Relaxed crystal structures

Nb3WSe2S6 (Imm2), relaxed in rev-vdW-DF2:
{"group": "Imm2", "cell": {"a": 3.32, "b": 24.356, "c": 5.75}, "sites": [["Nb", "2a", 0, 0, 0], ["Nb", "4d", 0, 0.2498, -0.0035], ["W", "2b", 0, 0.5, 0.9925], ["Se", "4d", 0, 0.178, 0.3304], ["S", "4d", 0, 0.0625, 0.6572], ["S", "4d", 0, 0.3135, 0.33], ["S", "4d", 0, 0.4363, 0.6678]]}

Nb3MoSe2S6 (Imm2), relaxed in rev-vdW-DF2:
{"group": "Imm2", "cell": {"a": 3.323, "b": 24.167, "c": 5.755}, "sites": [["Nb", "2a", 0, 0, 0], ["Nb", "4d", 0, 0.2498, -0.0016], ["Mo", "2b", 0, 0.5, 0.9947], ["Se", "4d", 0, 0.1776, 0.3324], ["S", "4d", 0, 0.0629, 0.6592], ["S", "4d", 0, 0.314, 0.3318], ["S", "4d", 0, 0.4361, 0.6681]]}

Ta3WTe2S6 (Imm2), relaxed in rev-vdW-DF2:
{"group": "Imm2", "cell": {"a": 3.317, "b": 26.055, "c": 5.826}, "sites": [["Ta", "2a", 0, 0, 0], ["Ta", "4d", 0, 0.2505, -0.0023], ["W", "2b", 0, 0.5, 0.0055], ["Te", "4d", 0, 0.3286, 0.6697], ["S", "4d", 0, 0.058, 0.3407], ["S", "4d", 0, 0.1926, 0.665], ["S", "4d", 0, 0.4406, 0.3303]]}

Ta3WSe2S6 (Imm2), relaxed in rev-vdW-DF2:
{"group": "Imm2", "cell": {"a": 3.319, "b": 24.516, "c": 5.746}, "sites": [["Ta", "2a", 0, 0, 0], ["Ta", "4d", 0, 0.2499, 0.0063], ["W", "2b", 0, 0.5, 0.0063], ["Se", "4d", 0, 0.3215, 0.6731], ["S", "4d", 0, 0.062, 0.3417], ["S", "4d", 0, 0.1872, 0.6726], ["S", "4d", 0, 0.4366, 0.3324]]}

Nb3WTe2S6 (Imm2), relaxed in rev-vdW-DF2:
{"group": "Imm2", "cell": {"a": 3.314, "b": 26, "c": 5.83}, "sites": [["Nb", "2a", 0, 0, 0], ["Nb", "4d", 0, 0.2498, 0.0148], ["W", "2b", 0, 0.5, 0.9937], ["Te", "4d", 0, 0.171, 0.3411], ["S", "4d", 0, 0.0584, 0.6591], ["S", "4d", 0, 0.3079, 0.3474], ["S", "4d", 0, 0.4407, 0.6693]]}

TaNb2WS8 (Imm2), relaxed in rev-vdW-DF2:
{"group": "Imm2", "cell": {"a": 3.288, "b": 23.928, "c": 5.708}, "sites": [["Ta", "2a", 0, 0, 0], ["Nb", "4d", 0, 0.2499, -0.0023], ["W", "2b", 0, 0.5, 0.9935], ["S", "4d", 0, 0.1841, 0.3309], ["S", "4d", 0, 0.064, 0.6587], ["S", "4d", 0, 0.316, 0.3304], ["S", "4d", 0, 0.4347, 0.667]]}

Ta2NbWS8 (Imm2), relaxed in rev-vdW-DF2:
{"group": "Imm2", "cell": {"a": 3.288, "b": 24.001, "c": 5.706}, "sites": [["Nb", "2a", 0, 0, 0], ["Ta", "4d", 0, 0.2499, -0.004], ["W", "2b", 0, 0.5, 0.9911], ["S", "4d", 0, 0.1844, 0.3294], ["S", "4d", 0, 0.0637, 0.6565], ["S", "4d", 0, 0.3157, 0.329], ["S", "4d", 0, 0.4348, 0.6673]]}
